Relaxed crystal structures

MnFeO(AsO4) (C2/c), relaxed in r2SCAN:
{"group": "C2/c", "cell": {"a": 7.944, "b": 7.921, "c": 7.341, "beta": 122.33}, "sites": [["Fe", "4a", 0, 0, 0], ["Mn", "4c", 0.25, 0.25, 0], ["As", "4e", 0, 0.3745, 0.25], ["O", "4e", 0, 0.8946, 0.25], ["O", "8f", 0.3016, 0.0044, 0.1293], ["O", "8f", 0.027, 0.2503, 0.0808]]}

Fe2O(AsO4) (C2/c), relaxed in PBE0:
{"group": "C2/c", "cell": {"a": 7.823, "b": 7.796, "c": 7.328, "beta": 120.64}, "sites": [["Fe", "4a", 0, 0, 0], ["Fe", "4c", 0.25, 0.25, 0], ["As", "4e", 0, 0.3793, 0.25], ["O", "4e", 0, 0.9003, 0.25], ["O", "8f", 0.3018, 0.0086, 0.1311], ["O", "8f", 0.0281, 0.2549, 0.081]]}
